Relaxed point defects in AsSb3Ga4 (I-42m)

Each is one defect in a periodic cell, named by the atoms that it adds and removes. Nearby atoms may have rearranged, and its site needn't be the most stable one. Unless it was free, the lattice is the bulk crystal's, which may come from another functional.

One interstitial As atom (As7Ga24Sb18, charge -1), relaxed in r2SCAN+rVV10:
49
Lattice="2.9962 -8.9887 -5.9816 2.9962 8.9887 -5.9816 8.9887 -2.9962 5.9816" pbc="T T T"
Sb 6.17 -2.93 -8.868
Sb 9 -0.016 -8.917
Ga 4.479 -4.375 -7.474
Ga 4.592 1.358 -7.451
Ga 7.696 -1.573 -7.259
Sb 6.026 -5.954 -5.981
As 3.056 -3.005 -6
As 3.175 2.732 -6.044
Sb 5.901 5.886 -5.962
Sb 6.106 -0.055 -5.883
As 8.944 2.962 -5.92
As 9.044 -2.908 -5.789
Ga 13.826 -4.363 -4.586
Ga 4.299 4.328 -4.558
Ga 4.502 -7.535 -4.519
Ga 7.552 -4.385 -4.484
Ga 4.413 -1.562 -4.511
Ga 10.474 -1.493 -4.37
Ga 7.562 1.6 -4.389
Sb 12.072 -3.107 -3.051
Sb 3.028 -6.02 -2.989
Sb 2.991 0.039 -3.003
Sb 5.925 3.078 -2.962
Sb 8.896 -5.986 -2.895
Sb 5.972 -2.978 -2.944
Sb 9.015 5.976 -2.922
Sb 9.065 0.105 -2.81
Ga 10.649 -10.466 -1.504
Ga 4.564 -4.589 -1.403
Ga 10.595 -4.6 -1.446
Ga 1.477 -1.412 -1.445
Ga 7.402 -1.399 -1.38
Ga 4.566 1.42 -1.416
Ga 10.958 1.36 -1.414
Ga 7.288 4.748 -1.371
Ga 7.386 -7.433 -1.342
Sb 8.072 2.465 -0.587
As 0.116 0.105 -0.062
Sb 9.03 -9.001 0.023
Sb 8.978 -3.034 -0.003
As 5.767 -0.19 0.044
As 10.304 2.412 0.668
Ga 10.638 -7.422 1.406
Ga 10.54 -1.425 1.399
Ga 7.392 -4.602 1.468
Ga 4.438 -1.594 1.514
Ga 7.044 1.324 1.48
Sb 9.093 -5.973 2.925
Sb 8.991 0.131 2.858

One interstitial As atom (As7Ga24Sb18, charge -3), relaxed in r2SCAN+rVV10:
49
Lattice="2.9962 -8.9887 -5.9816 2.9962 8.9887 -5.9816 8.9887 -2.9962 5.9816" pbc="T T T"
Sb 6.027 -3.005 -8.919
Sb 8.976 0.03 -8.936
Ga 7.594 -1.56 -7.366
Ga 4.455 1.575 -7.443
Ga 4.476 -4.245 -7.199
As 9.053 -3.02 -5.99
As 8.948 2.991 -5.986
Sb 6.006 -5.848 -5.857
As 14.962 -3.041 -5.946
Sb 5.979 -0.016 -5.948
Sb 11.94 0.019 -5.91
As 3.141 -2.981 -5.741
Ga 4.425 -7.563 -4.562
Ga 4.411 4.434 -4.59
Ga 13.592 -4.496 -4.54
Ga 10.37 -1.587 -4.466
Ga 7.561 1.553 -4.519
Ga 7.764 -4.468 -4.393
Ga 4.542 -1.561 -4.32
Sb 2.846 0.113 -3.247
Sb 9.223 -6.179 -3.008
Sb 3.028 -5.981 -2.994
Sb 12.039 -3.042 -3.011
Sb 6.034 3.106 -3.03
Sb 6.205 -2.959 -2.88
Sb 8.913 -0.048 -2.926
Ga 4.204 1.72 -1.69
Ga 7.587 4.791 -1.61
Ga 10.887 -4.846 -1.456
Ga 4.614 -4.517 -1.474
Ga 1.424 -1.315 -1.523
Ga 10.551 1.444 -1.51
Ga 7.444 -7.372 -1.43
Ga 10.65 -10.428 -1.346
Ga 7.336 -1.259 -1.085
Sb 8.915 -3.462 -0.673
As 5.482 0.225 -0.337
Sb 2.957 -2.946 -0.085
As 11.984 0.003 -0.092
Sb 8.97 3.048 -0.103
Ga 10.386 -1.708 0.768
Ga 7.168 1.398 1.009
Ga 7.484 -4.514 1.269
Ga 4.48 -1.286 1.329
As 8.216 -0.738 1.293
Ga 10.538 -7.398 1.497
Sb 6.191 -2.723 2.764
Sb 8.951 -5.918 2.955
Sb 9.694 -0.312 3.52

One interstitial As atom (As7Ga24Sb18, charge +2, atomic moments summing to 0.5 μB), loosely relaxed in r2SCAN+rVV10:
49
Lattice="2.9962 -8.9887 -5.9816 2.9962 8.9887 -5.9816 8.9887 -2.9962 5.9816" pbc="T T T"
Sb 6.027 -3.005 -8.991
Sb 5.973 3.026 -8.953
Sb 8.96 -0.004 -8.935
Ga 7.565 -1.567 -7.37
Ga 4.46 1.528 -7.432
Ga 4.55 -4.503 -7.276
As 3.102 -8.803 -6.077
As 3.006 -3.021 -5.999
Sb 6.01 0.001 -5.953
As 3.059 2.959 -6.001
Sb 5.959 6.028 -5.971
Sb 6.103 -6.052 -5.882
As 8.98 -2.977 -5.934
Sb 11.934 0.078 -5.919
As 8.928 3.044 -5.93
Ga 13.742 -4.236 -4.641
Ga 4.411 -1.574 -4.558
Ga 4.435 -7.514 -4.462
Ga 7.55 -4.356 -4.5
Ga 10.416 -1.571 -4.515
Ga 7.566 1.586 -4.5
Ga 4.435 4.4 -4.549
As 12.108 -6.376 -3.522
Sb 5.941 -2.995 -2.981
Sb 12.007 -3.017 -3.019
Sb 2.98 -0.001 -3.032
Sb 8.992 -0.007 -2.977
Sb 5.991 2.999 -2.968
Sb 8.85 -5.964 -2.91
Ga 10.565 -4.594 -1.451
Ga 7.436 -1.469 -1.466
Ga 1.43 -1.387 -1.454
Ga 10.673 1.333 -1.493
Ga 4.55 1.406 -1.48
Ga 10.445 -10.47 -1.388
Ga 7.297 -7.408 -1.355
Ga 4.527 -4.548 -1.407
Ga 7.348 4.634 -1.429
Sb 9.154 3.074 -0.162
As 5.923 -0.1 -0.086
Sb 8.981 -3.02 -0.01
Ga 10.598 -1.45 1.351
Ga 7.087 1.348 1.449
Ga 10.568 -7.374 1.471
Ga 7.392 -4.55 1.464
Ga 4.518 -1.428 1.485
Sb 8.989 -5.947 2.992
Sb 5.987 -2.969 3.009
Sb 9.054 -0.049 2.967

One interstitial As atom (As7Ga24Sb18, charge -2, atomic moments summing to 0.5 μB), loosely relaxed in r2SCAN+rVV10:
49
Lattice="2.9962 -8.9887 -5.9816 2.9962 8.9887 -5.9816 8.9887 -2.9962 5.9816" pbc="T T T"
Sb 6.01 -3.051 -8.931
Sb 8.957 0.011 -8.944
Ga 4.473 1.577 -7.477
Ga 7.568 -1.586 -7.394
Ga 4.48 -4.312 -7.227
As 9.034 -3.017 -6.002
Sb 5.992 -0.004 -5.98
Sb 6.049 -5.907 -5.876
As 14.944 -3.052 -5.919
As 3.077 -2.962 -5.864
Sb 11.896 0.044 -5.883
Ga 4.428 -7.57 -4.564
Ga 7.578 1.576 -4.553
Ga 4.435 4.446 -4.602
Ga 13.588 -4.507 -4.514
Ga 10.349 -1.59 -4.477
Ga 7.726 -4.447 -4.424
Ga 4.49 -1.557 -4.417
Sb 2.873 0.103 -3.21
Sb 6.039 3.088 -3.051
Sb 9.148 -6.18 -3.047
Sb 3.033 -5.965 -3.029
Sb 12.026 -3.023 -3.029
Sb 6.143 -2.941 -2.944
Sb 8.938 -0.01 -2.945
Ga 4.312 1.641 -1.669
Ga 10.778 -4.808 -1.563
Ga 7.542 4.752 -1.598
Ga 4.602 -4.505 -1.488
Ga 1.411 -1.307 -1.505
Ga 10.57 1.465 -1.511
Ga 7.417 -7.39 -1.444
Ga 10.524 -10.491 -1.265
Ga 7.407 -1.296 -1.177
Sb 9.013 -3.337 -0.446
As 5.596 0.163 -0.29
Sb 2.968 -2.928 -0.084
As 12.032 0.034 -0.127
Sb 8.988 3.07 -0.114
As 5.973 -5.967 -0.029
Ga 10.483 -1.574 0.887
Ga 7.244 1.439 1.027
Ga 7.466 -4.516 1.331
Ga 4.493 -1.296 1.352
As 8.261 -0.677 1.374
Ga 10.551 -7.375 1.462
Sb 6.128 -2.767 2.818
Sb 8.977 -5.919 2.956
Sb 9.616 -0.454 3.653

One interstitial Sb atom (As6Ga24Sb19, charge +1), loosely relaxed in r2SCAN+rVV10:
49
Lattice="2.9962 -8.9887 -5.9816 2.9962 8.9887 -5.9816 8.9887 -2.9962 5.9816" pbc="T T T"
As 6.149 0.655 -9.76
Sb 5.962 -2.989 -9.043
Sb 5.845 3.098 -8.896
Ga 4.372 -4.394 -7.474
Ga 7.559 -1.496 -7.542
Ga 4.244 1.635 -7.371
Sb 6.114 -5.898 -6.117
As 8.956 -2.958 -6.065
Sb 5.973 0.053 -6.078
Sb 5.965 5.887 -6.05
Sb 12.007 0.021 -5.872
Ga 13.272 -4.636 -4.587
Ga 7.632 -4.379 -4.574
Ga 4.456 -1.555 -4.619
Ga 10.361 -1.606 -4.568
Ga 7.555 1.565 -4.602
Ga 4.336 4.38 -4.58
Ga 5.294 -7.565 -4.363
Sb 5.986 -3.016 -3.067
Sb 3.018 0.003 -3.087
Sb 8.948 -0.026 -3.062
Sb 5.973 2.995 -3.094
Sb 8.982 5.898 -3.088
Sb 9.011 -5.993 -3.034
Sb 11.915 -3.004 -3.016
Sb 6.501 -9.187 -2.812
Ga 10.318 -10.38 -1.635
Ga 1.543 -1.492 -1.551
Ga 4.655 -4.615 -1.461
Ga 10.521 -4.549 -1.462
Ga 7.397 -1.449 -1.505
Ga 4.604 1.398 -1.54
Ga 10.499 1.398 -1.512
Ga 7.333 4.59 -1.517
Ga 7.59 -7.345 -1.321
Sb 8.799 2.884 -0.152
Sb 11.7 5.884 -0.239
As 11.991 -5.949 -0.061
As 5.956 -0.057 -0.09
As 6.028 -6.016 -0.009
Sb 8.938 -3.013 -0.031
As 11.822 0.014 0.026
Ga 4.64 -1.594 1.274
Ga 10.61 -7.356 1.377
Ga 7.465 -4.629 1.431
Ga 10.464 -1.455 1.444
Ga 7.319 1.366 1.365
Sb 8.934 0.043 2.924
Sb 9.013 -6.037 2.964

One interstitial Sb atom (As6Ga24Sb19, charge +3), relaxed in r2SCAN+rVV10:
49
Lattice="2.9962 -8.9887 -5.9816 2.9962 8.9887 -5.9816 8.9887 -2.9962 5.9816" pbc="T T T"
As 5.872 -0.003 -9.155
Sb 5.995 -2.991 -8.983
Ga 4.368 -4.403 -7.447
Ga 7.658 -1.642 -7.377
Ga 4.291 1.715 -7.341
Sb 6.152 -5.864 -6.135
Sb 5.963 0.017 -6.056
As 9.079 -3.039 -5.99
Ga 13.357 -4.626 -4.709
Ga 4.687 -7.369 -4.614
Ga 4.398 -1.592 -4.588
Ga 10.429 -1.531 -4.611
Ga 7.59 1.599 -4.64
Ga 4.425 4.452 -4.622
Ga 7.623 -4.378 -4.542
Sb 5.987 -2.996 -3.061
Sb 3.02 0.036 -3.084
Sb 8.94 -0.03 -3.07
Sb 5.974 2.989 -3.105
Sb 6.044 -9.02 -3.001
Sb 2.999 -5.991 -2.994
Sb 8.988 -5.994 -3.024
Sb 11.953 -2.967 -2.968
Ga 10.463 -10.459 -1.572
Ga 1.585 -1.582 -1.621
Ga 10.521 1.412 -1.555
Ga 7.387 4.588 -1.585
Ga 7.427 -7.389 -1.46
Ga 4.658 -4.604 -1.473
Ga 7.387 -1.436 -1.491
Ga 4.618 1.398 -1.529
Ga 10.552 -4.625 -1.429
Sb 8.829 2.89 -0.189
Sb 8.97 -8.971 -0.058
Sb 3.054 -3.064 -0.078
Sb 8.994 -2.979 -0.071
Sb 0.08 0.017 -0.113
As 5.976 -0.014 -0.059
As 6.043 -5.986 -0.039
As 11.974 -6.018 -0.006
As 11.866 0.1 0.022
Ga 4.568 -1.454 1.341
Ga 10.542 -7.457 1.377
Ga 7.454 -4.559 1.38
Ga 10.509 -1.419 1.411
Ga 7.346 1.401 1.408
Sb 8.987 -6.029 2.911
Sb 6 -2.994 2.896
Sb 8.976 0.042 2.921

One interstitial Sb atom (As6Ga24Sb19, charge -1), relaxed in r2SCAN+rVV10:
49
Lattice="2.9962 -8.9887 -5.9816 2.9962 8.9887 -5.9816 8.9887 -2.9962 5.9816" pbc="T T T"
Sb 5.988 -2.873 -8.862
Sb 5.994 2.993 -8.914
Ga 7.897 -1.661 -7.503
Ga 4.367 -4.38 -7.389
Ga 4.198 1.773 -7.441
Sb 4.871 -0.548 -6.686
As 9.122 -3.23 -6.098
Sb 5.955 -6.006 -6.019
As 14.923 -2.997 -5.959
Sb 11.855 -0.087 -5.997
As 3.047 3.107 -5.813
Sb 7.196 -0.516 -5.297
Ga 7.515 -4.397 -4.618
Ga 10.191 -1.594 -4.629
Ga 4.374 -7.566 -4.541
Ga 3.989 -1.673 -4.535
Ga 7.855 1.807 -4.513
Ga 13.503 -4.336 -4.449
Ga 4.457 4.538 -4.402
Sb 5.968 -2.837 -3.153
Sb 6.069 -8.94 -3.081
Sb 11.818 -2.871 -3.064
Sb 8.944 -5.926 -3.032
Sb 6.047 2.974 -3.027
Sb 11.993 3.014 -2.952
Sb 2.901 0.046 -2.928
Sb 9.164 0.139 -2.875
Ga 7.44 -7.374 -1.462
Ga 10.542 -4.552 -1.453
Ga 4.637 -4.45 -1.517
Ga 7.467 -1.349 -1.517
Ga 4.594 1.418 -1.461
Ga 7.585 4.414 -1.481
Ga 10.539 -10.549 -1.433
Ga 1.398 -1.403 -1.37
Ga 10.696 1.483 -1.266
As 6.122 -5.823 -0.075
As 11.703 -6.194 0.017
Sb 3.021 -2.978 0.005
Sb 9.032 -2.918 -0.031
As 6.038 0.01 -0.039
Sb 9.063 2.975 0.074
Ga 7.521 -4.486 1.438
Ga 4.623 -1.394 1.39
Ga 7.375 1.465 1.448
Ga 10.39 -7.593 1.502
Ga 10.538 -1.352 1.472
Sb 6.019 -2.989 2.96
Sb 8.939 0.046 3

One interstitial Sb atom (As6Ga24Sb19, charge -3), loosely relaxed in r2SCAN+rVV10:
49
Lattice="2.9962 -8.9887 -5.9816 2.9962 8.9887 -5.9816 8.9887 -2.9962 5.9816" pbc="T T T"
As 5.964 -0.086 -11.896
Sb 6.02 -3.044 -8.915
Sb 8.979 0.014 -8.929
Ga 4.484 1.573 -7.48
Ga 7.59 -1.584 -7.377
Ga 4.555 -4.248 -7.107
As 9.059 -3.03 -6.012
Sb 5.982 -0.021 -5.97
As 8.936 2.998 -5.993
Sb 11.91 0.035 -5.881
Sb 6.079 -5.858 -5.774
As 3.129 -2.98 -5.745
Ga 4.435 -7.586 -4.562
Ga 4.405 4.403 -4.602
Ga 13.568 -4.548 -4.531
Ga 10.347 -1.6 -4.476
Ga 7.548 1.556 -4.535
Ga 7.794 -4.403 -4.347
Ga 4.516 -1.536 -4.342
Sb 2.842 0.108 -3.215
Sb 9.207 -6.143 -2.984
Sb 3.044 -5.977 -3.021
Sb 12.045 -3.038 -3.032
Sb 8.903 -0.049 -2.954
Sb 6.038 3.107 -3.033
Sb 6.155 -2.945 -2.899
Ga 4.185 1.752 -1.695
Ga 7.618 4.843 -1.67
Ga 10.917 -4.829 -1.467
Ga 4.597 -4.512 -1.47
Ga 1.403 -1.331 -1.514
Ga 10.536 1.405 -1.501
Ga 7.428 -7.372 -1.428
Ga 10.625 -10.436 -1.263
Ga 7.328 -1.277 -1.144
Sb 8.901 -3.485 -0.702
As 5.467 0.213 -0.389
Sb 8.952 3.059 -0.152
Sb 2.938 -2.951 -0.079
As 12.005 -0.034 -0.119
Ga 10.482 -1.831 0.721
Ga 7.02 1.555 0.925
Ga 7.485 -4.519 1.264
Ga 4.476 -1.278 1.311
Sb 8.273 -0.65 1.357
Ga 10.527 -7.388 1.505
Sb 6.254 -2.651 2.72
Sb 8.93 -5.93 2.969
Sb 9.755 -0.367 3.717

One interstitial Sb atom (As6Ga24Sb19, charge +2, atomic moments summing to 0.5 μB), relaxed in r2SCAN+rVV10:
49
Lattice="2.9962 -8.9887 -5.9816 2.9962 8.9887 -5.9816 8.9887 -2.9962 5.9816" pbc="T T T"
Sb 5.967 -2.978 -9.003
As 5.985 -0.084 -9.005
Sb 6.024 2.956 -8.977
Ga 4.365 -4.394 -7.444
Ga 7.72 -1.632 -7.442
Ga 4.246 1.656 -7.423
Sb 6.107 -5.885 -6.122
Sb 5.951 0.015 -6.077
As 9.047 -3.039 -5.99
Ga 7.563 1.628 -4.659
Ga 4.714 -7.449 -4.566
Ga 13.284 -4.514 -4.623
Ga 7.598 -4.398 -4.554
Ga 4.392 -1.609 -4.606
Ga 10.361 -1.526 -4.596
Ga 4.402 4.474 -4.65
Sb 5.978 -3.005 -3.064
Sb 3.023 0.03 -3.097
Sb 8.907 0.012 -3.088
Sb 5.953 3.02 -3.12
Sb 6.18 -9.015 -3.008
Sb 8.992 -6.001 -3.041
Sb 11.83 -2.981 -2.997
Ga 10.493 -10.477 -1.553
Ga 1.566 -1.55 -1.602
Ga 10.505 1.435 -1.563
Ga 7.377 4.59 -1.572
Ga 4.637 -4.61 -1.471
Ga 7.39 -1.43 -1.51
Ga 4.603 1.42 -1.538
Ga 7.493 -7.396 -1.436
Ga 10.487 -4.595 -1.432
Sb 8.864 2.934 -0.173
As 6.057 -5.989 -0.052
Sb 3.068 -3.036 -0.073
Sb 0.08 0.001 -0.059
As 5.993 0.003 -0.091
Sb 8.987 -9.004 -0.024
As 11.945 -6.006 -0.032
Sb 8.961 -2.972 -0.045
As 11.869 0.092 -0.024
Ga 4.643 -1.457 1.335
Ga 10.576 -7.481 1.387
Ga 7.456 -4.578 1.403
Ga 10.521 -1.408 1.399
Ga 7.372 1.409 1.379
Sb 9.02 -6.04 2.907
Sb 6.018 -3.014 2.914
Sb 8.981 0.043 2.917

One interstitial Sb atom (As6Ga24Sb19, charge -2, atomic moments summing to 0.5 μB), relaxed in r2SCAN+rVV10:
49
Lattice="2.9962 -8.9887 -5.9816 2.9962 8.9887 -5.9816 8.9887 -2.9962 5.9816" pbc="T T T"
Sb 5.999 -3.1 -8.918
Sb 8.942 -0.007 -8.945
Ga 4.518 1.569 -7.521
Ga 7.556 -1.611 -7.395
Ga 4.537 -4.332 -7.135
As 3.088 3.015 -6.16
As 9.042 -3.019 -6.009
Sb 5.994 -0.009 -5.986
As 14.926 -3.09 -5.892
Sb 11.86 0.057 -5.854
Sb 6.13 -5.914 -5.81
As 3.088 -2.962 -5.847
Ga 4.438 -7.58 -4.585
Ga 7.58 1.579 -4.572
Ga 4.436 4.431 -4.615
Ga 13.577 -4.561 -4.499
Ga 10.333 -1.6 -4.468
Ga 7.752 -4.389 -4.38
Ga 4.464 -1.515 -4.408
Sb 2.851 0.126 -3.183
Sb 3.052 -5.957 -3.066
Sb 6.049 3.089 -3.065
Sb 9.128 -6.148 -3.022
Sb 12.037 -3.03 -3.044
Sb 8.921 -0.014 -2.956
Sb 6.108 -2.923 -2.95
Ga 4.312 1.669 -1.682
Ga 10.827 -4.832 -1.573
Ga 7.551 4.778 -1.633
Ga 4.59 -4.502 -1.491
Ga 1.386 -1.313 -1.504
Ga 10.563 1.443 -1.519
Ga 7.392 -7.403 -1.45
Ga 10.467 -10.514 -1.194
Ga 7.388 -1.32 -1.217
Sb 9.045 -3.351 -0.491
As 5.583 0.159 -0.33
Sb 8.979 3.079 -0.153
Sb 2.953 -2.929 -0.092
As 5.969 -5.958 -0.043
Ga 10.582 -1.635 0.819
Ga 7.116 1.58 0.955
Ga 7.48 -4.501 1.301
Ga 4.481 -1.289 1.332
Sb 8.286 -0.621 1.449
Ga 10.541 -7.367 1.462
Sb 6.146 -2.736 2.789
Sb 8.959 -5.918 2.948
Sb 9.634 -0.507 3.863

Sb in place of one Ga atom (As16Ga63Sb49, charge +2), relaxed in r2SCAN+rVV10:
128
Lattice="0 -11.985 -11.9631 -11.985 0 -11.9631 11.985 0 -11.9631" pbc="T T T"
Ga -1.626 -10.453 -31.31
Sb 0.003 -11.978 -29.892
As 2.994 -8.986 -29.881
Ga -4.425 -10.427 -28.469
Ga -1.575 -7.569 -28.461
Ga 1.572 -10.408 -28.439
Sb -2.99 -11.98 -26.919
Sb -0.006 -8.983 -26.906
Sb 5.988 -8.996 -26.916
Sb 2.988 -5.995 -26.915
Ga -7.367 -10.632 -25.424
Ga -1.416 -10.569 -25.364
Ga 4.567 -10.562 -25.364
Ga -4.565 -7.415 -25.373
Ga 1.42 -7.414 -25.362
Ga -1.416 -4.585 -25.37
As 0.002 -11.982 -23.922
Sb -2.99 -8.984 -23.933
Sb 2.992 -8.99 -23.926
Sb 8.955 -8.988 -23.938
As -0.002 -5.997 -23.924
As 5.984 -5.997 -23.925
Sb 2.996 -3.023 -23.936
Sb -10.56 -10.553 -22.457
Ga -4.543 -10.563 -22.492
Ga 1.423 -10.562 -22.489
Ga 7.389 -10.562 -22.487
Ga -7.371 -7.37 -22.452
Ga -1.421 -7.417 -22.486
Ga 4.563 -7.42 -22.493
Ga -4.57 -4.568 -22.486
Ga 1.422 -4.589 -22.486
Ga -1.47 -1.465 -22.457
Sb -5.969 -8.987 -20.948
Sb 0.001 -8.989 -20.942
Sb 5.982 -8.986 -20.935
Sb -2.995 -5.99 -20.941
Sb 2.996 -6 -20.935
Sb 8.972 -5.983 -20.921
Sb -0.002 -3.013 -20.942
Sb 5.999 -3.009 -20.921
Sb 11.863 -8.843 -20.825
Sb 3.14 -0.114 -20.826
Ga -1.574 -10.401 -19.399
Ga 4.407 -10.413 -19.398
Ga -4.409 -7.556 -19.388
Ga 1.571 -7.575 -19.397
Ga 7.554 -7.576 -19.388
Ga -7.559 -4.408 -19.389
Ga -1.586 -4.422 -19.384
Ga 4.405 -4.427 -19.389
Ga -4.424 -1.586 -19.383
Ga -7.522 -10.346 -19.347
Ga -10.353 -7.518 -19.347
Ga 1.53 -1.62 -19.348
Sb 5.986 -11.983 -17.957
As -3 -8.991 -17.956
As 2.994 -8.989 -17.956
Sb -5.995 -5.993 -17.953
Sb 0 -5.995 -17.957
As 8.972 -8.981 -17.93
Sb 5.99 -5.991 -17.946
Sb 11.965 -5.98 -17.943
As -2.998 -2.998 -17.946
As 3 -3.009 -17.931
As 8.986 -2.995 -17.943
Sb 5.999 -0.014 -17.943
Ga -4.42 -10.399 -16.513
Ga 1.573 -10.412 -16.534
Ga -7.555 -7.553 -16.494
Ga -1.592 -7.553 -16.529
Ga 4.412 -7.571 -16.523
Ga -10.401 -4.419 -16.512
Ga -4.421 -4.421 -16.514
Ga 1.558 -4.424 -16.506
Ga 7.566 -4.418 -16.509
Ga -7.556 -1.591 -16.53
Ga -1.583 -1.582 -16.503
Ga 4.413 -1.573 -16.499
Sb -0.009 -8.985 -14.993
Sb 5.99 -8.979 -14.962
Sb -3 -5.991 -14.961
Sb 3.005 -5.992 -14.963
Sb 8.986 -5.99 -14.957
Sb -5.993 -2.999 -14.962
Sb 0.002 -2.989 -14.956
Sb 5.991 -2.999 -14.957
Sb 11.97 -3.007 -14.967
Sb 8.975 -0.013 -14.967
Sb 2.998 -0.003 -14.946
Ga -1.468 -10.513 -13.462
Ga 1.353 -7.365 -13.463
Ga -10.515 -1.466 -13.462
Ga -4.59 -7.397 -13.426
Ga -7.401 -4.584 -13.424
Ga -1.432 -4.559 -13.427
Ga 4.568 -4.564 -13.409
Ga -4.56 -1.433 -13.428
Ga 1.413 -1.415 -13.402
Ga 7.396 -1.416 -13.409
Sb 3.088 -8.896 -12.095
As 11.895 -0.088 -12.067
As -0.007 -5.964 -11.969
As 6.001 -5.983 -11.978
Sb -2.995 -2.994 -11.967
Sb 2.997 -2.989 -11.971
Sb 8.976 -3.005 -11.987
As -5.961 -0.005 -11.969
As 5.984 -0.001 -11.963
Ga -1.481 -7.365 -10.59
Ga -7.365 -1.474 -10.589
Ga -4.574 -4.57 -10.545
Ga 1.42 -4.545 -10.53
Ga -1.419 -1.419 -10.533
Ga 4.567 -1.422 -10.524
Sb 2.995 -5.969 -8.983
Sb -0.001 -2.986 -8.976
Sb 5.994 -2.994 -8.978
Sb -2.986 -0.002 -8.975
Sb 2.994 0 -8.979
Sb 8.966 0 -8.978
Ga -1.578 -4.396 -7.435
Ga -4.4 -1.573 -7.434
Ga 1.582 -1.572 -7.435
As 2.991 -2.999 -5.993
Sb -0.003 0 -5.999
Ga -1.571 -1.569 -4.558
Sb 2.999 -0.007 -3.03

Ga in place of one Sb atom (As16Ga65Sb47, charge -2), relaxed in r2SCAN+rVV10:
128
Lattice="0 -11.985 -11.9631 -11.985 0 -11.9631 11.985 0 -11.9631" pbc="T T T"
As 0.001 -11.984 -35.869
Sb -2.964 -11.95 -32.866
Sb -0.029 -9.013 -32.869
Ga -1.442 -10.534 -31.209
Ga 0.004 -11.981 -29.906
Sb 5.974 -11.983 -29.908
As -2.967 -9.013 -29.925
As 2.987 -9 -29.889
Sb 0.004 -6.009 -29.909
Ga 1.459 -10.53 -28.625
Ga -4.378 -10.412 -28.455
Ga -1.57 -7.601 -28.456
Sb 2.965 -11.941 -26.943
Sb -5.985 -8.995 -26.922
Sb 0.047 -9.022 -26.945
Sb 5.989 -8.989 -26.915
Sb -2.988 -5.996 -26.923
Sb 2.998 -5.995 -26.915
Ga -7.408 -10.56 -25.365
Ga -1.413 -10.568 -25.409
Ga 4.566 -10.591 -25.384
Ga -4.569 -7.413 -25.373
Ga 1.396 -7.421 -25.385
Ga -1.423 -4.575 -25.365
As 5.996 -11.982 -23.921
Sb -8.992 -8.993 -23.922
Sb -2.985 -8.998 -23.944
Sb 2.999 -8.986 -23.941
Sb 8.991 -8.988 -23.916
As 0.004 -5.992 -23.922
As 5.994 -5.992 -23.922
Sb -2.989 -2.989 -23.923
Sb 2.996 -2.993 -23.916
Ga -10.558 -10.558 -22.452
Ga -4.567 -10.556 -22.495
Ga 1.424 -10.563 -22.497
Ga 7.432 -10.585 -22.47
Ga -7.413 -7.415 -22.489
Ga -1.426 -7.417 -22.495
Ga 4.566 -7.419 -22.482
Ga -4.568 -4.568 -22.489
Ga 1.401 -4.556 -22.471
Ga -1.424 -1.424 -22.452
Sb 3 -11.983 -20.936
Sb -5.993 -8.993 -20.936
Sb 0.003 -8.987 -20.937
Sb 6.001 -8.989 -20.934
Sb -2.992 -5.992 -20.936
Sb 2.996 -5.985 -20.932
Sb 8.991 -5.998 -20.932
Sb 0.033 -2.969 -20.907
Sb 5.986 -2.994 -20.932
Sb 2.966 -0.033 -20.903
Ga -7.599 -10.404 -19.402
Ga -1.577 -10.406 -19.391
Ga 4.427 -10.412 -19.383
Ga -10.4 -7.597 -19.399
Ga -4.418 -7.566 -19.394
Ga 1.574 -7.56 -19.382
Ga 7.587 -7.585 -19.366
Ga -7.564 -4.418 -19.395
Ga -1.581 -4.386 -19.402
Ga 4.4 -4.399 -19.366
Ga -4.383 -1.579 -19.401
Ga 1.445 -1.45 -19.244
Sb 5.993 -5.992 -17.959
As 2.97 -2.971 -17.961
As -2.997 -8.987 -17.943
As 3.001 -8.986 -17.943
Sb -5.991 -5.991 -17.942
Sb 0 -5.973 -17.946
As -8.984 -2.996 -17.943
As -2.98 -2.981 -17.926
As 8.988 -2.998 -17.944
Sb -5.972 0 -17.945
Ga -1.447 -1.453 -16.661
Ga -4.426 -10.416 -16.509
Ga 1.576 -10.408 -16.504
Ga -7.573 -7.573 -16.519
Ga -1.568 -7.558 -16.511
Ga 4.427 -7.561 -16.502
Ga -10.413 -4.424 -16.51
Ga -4.407 -4.408 -16.519
Ga 1.575 -4.384 -16.491
Ga 7.562 -4.425 -16.503
Ga -7.556 -1.568 -16.508
Ga 4.383 -1.574 -16.492
Sb -0.001 -8.987 -14.951
Sb -2.994 -5.989 -14.952
Sb 2.992 -5.989 -14.958
Sb -11.982 -2.997 -14.95
Sb -5.987 -2.996 -14.951
Sb -0.041 -2.964 -14.978
Sb 5.99 -2.991 -14.96
Sb -8.986 0.001 -14.951
Sb -2.959 -0.044 -14.981
Ga -1.416 -10.568 -13.397
Ga -4.568 -7.416 -13.406
Ga 1.425 -7.41 -13.401
Ga -7.415 -4.567 -13.405
Ga -1.393 -4.564 -13.42
Ga 4.574 -4.571 -13.409
Ga -10.568 -1.415 -13.397
Ga -4.563 -1.393 -13.421
Ga 1.419 -1.417 -13.444
Ga 7.41 -1.424 -13.403
As 0.001 -5.992 -11.958
As 5.995 -5.992 -11.965
Sb -2.998 -2.998 -11.977
Sb 2.989 -2.986 -11.98
As -5.992 -0.002 -11.958
As 0.002 0 -11.973
Ga -1.397 -7.427 -10.507
Ga -4.565 -4.565 -10.517
Ga 1.43 -4.566 -10.53
Ga -7.429 -1.397 -10.505
Ga -1.421 -1.422 -10.533
Ga 4.571 -1.427 -10.531
Sb 2.993 -5.993 -8.973
Sb 0.001 -2.996 -8.972
Sb 5.996 -2.99 -8.972
Sb -2.996 -0.001 -8.973
Ga -1.571 -4.424 -7.419
Ga -4.424 -1.571 -7.419
Ga 1.58 -1.576 -7.426
Sb 0.001 0.001 -5.982
Ga -1.574 -1.576 -4.54
Sb -2.996 0 -2.989
